Crystal record: HfBrCl (P4/nmm)

HfBrCl was modelled from TiBrCl (P4/nmm; itself a randomly generated crystal) by replacing Ti by Hf.

VASP relaxed the cell in PBE, with PBE PAW potentials (Cl, Br, Hf_pv), a 500 eV cutoff, Gaussian smearing of 0.1 eV. A copy was also relaxed with the machine-learned potential PET-OMat-S.

Computing times, on virtual CPUs of a shared server
Method | k-points | One run
PBE (VASP) | 8×8×6 | 1.9 min on 1 CPU
TPSS (VASP) | 8×8×6 | 5.6 min on 1 CPU
HSE06 (VASP) | 5×5×3 | 5.8 min on 6 CPUs
PET-OMat-S | n/a | under 1 s on 1 CPU
One run is the wall time to compute the 6-atom cell from scratch, at fixed geometry with those k-points, plus any analysis of its bands, orbitals and charges, which differs between methods.

The density of states is a broadened average over interpolated bands, and can be 20% or more from the value at the Fermi level itself. The formation energy's elemental references include the Br2 molecule.

{"space_group": "P4/nmm (No. 129, origin choice 1)", "abc_angstrom": [4.568, 4.568, 6.363], "angles": [90, 90, 90], "sites": [["Cl", "2b", 0, 0, 0.5], ["Hf", "2c", 0.5, 0, 0.2752], ["Br", "2a", 0, 0, 0]]}

Property | PBE | PET-OMat-S
Formation energy (eV/atom) | −0.594 | −0.758
Volume per atom (Å³) | 22.13 | 22.59
Bulk modulus (GPa) | n/a | 79
Density of states at E_F (states/eV per atom) | 1.24 | n/a
Highest phonon at Γ (cm⁻¹) | 242 | 242

It has no band gap in PBE, and the states at the Fermi level are mainly Hf d.

At 0 K, PBE finds it unstable, with imaginary vibration at the zone centre (down to 72i cm⁻¹).